Relaxed structures from a DFT study of the aqueous cleavage of the Si-H bond of SiHF2-H by OH⁻; 3 further explicit waters

They can include metastable forms and fragments. Learned potentials proposed many of the starting structures.

The reactants' complex (2 F, 9 H, 4 O and 1 Si atoms, charge -1, singlet), relaxed in B3LYP-D4 in a continuum of water:
16
pbc="F F F"
F -1.696 -2.717 1.209
Si -0.802 -1.463 0.704
F 0.69 -1.843 1.18
H -0.873 -1.475 -0.757
O 0.615 0.917 -0.319
O -1.86 1.396 -1.069
O 1.153 1.376 2.21
O 1.977 -0.82 -1.744
H -1.278 -0.298 1.449
H 1.007 1.722 -0.688
H -1.999 0.875 -1.873
H -0.906 1.189 -0.789
H 0.299 1.485 2.652
H 0.92 1.184 1.239
H 1.427 -0.17 -1.19
H 1.326 -1.359 -2.215

The products' complex (2 F, 9 H, 4 O and 1 Si atoms, charge -1, singlet), relaxed in B3LYP-D4 in a continuum of water:
16
pbc="F F F"
F 1.654 -0.659 1.624
Si 0.097 -0.777 0.835
F -1.425 -0.895 0.054
H -1.362 0.935 3.48
O -0.067 0.904 0.855
O -0.619 1.955 -1.702
O 0.819 -1.49 -0.519
O 0.047 -0.495 -2.96
H -0.392 -1.609 1.957
H 0.691 1.355 1.256
H -0.457 1.659 -0.78
H -0.401 1.159 -2.234
H 1.78 -1.576 -0.439
H -1.559 0.884 4.213
H 0.361 -0.901 -2.115
H 0.834 -0.449 -3.523

An intermediate (2 F, 9 H, 4 O and 1 Si atoms, charge -1, singlet), relaxed in B3LYP-D4 in a continuum of water:
16
pbc="F F F"
F -1.421 -0.776 0.422
Si -0.803 -0.495 2.05
F -0.186 -0.209 3.66
H -0.428 -1.929 2.145
O 0.317 0.592 1.385
O 0.035 -2.059 -1.518
O 0.183 1.951 -0.954
O 1.167 0.176 -2.792
H -2.139 0.011 2.455
H 0.884 1.015 2.047
H 0.47 -1.316 -1.992
H -0.483 -1.62 -0.813
H -0.75 2.135 -1.137
H 0.185 1.459 -0.093
H 2.133 0.211 -2.717
H 0.838 0.854 -2.147

An intermediate (2 F, 9 H, 4 O and 1 Si atoms, charge -1, singlet), relaxed in B3LYP-D4 in a continuum of water:
16
pbc="F F F"
F -2.172 0.423 0.51
Si -1.718 -0.682 1.597
F -3.081 -1.459 1.952
H 1.488 1.221 1.003
O 1.575 -1.051 0.096
O 0.071 1.918 -0.905
O 0.783 -0.218 -2.468
O -0.714 -1.752 0.97
H -1.276 0.033 2.792
H 1.418 -0.885 -0.862
H -0.834 1.72 -0.614
H 0.644 1.662 -0.103
H 1.481 0.061 -3.08
H 0.509 0.61 -1.994
H 0.223 -1.495 0.615
H 1.604 -0.104 0.491
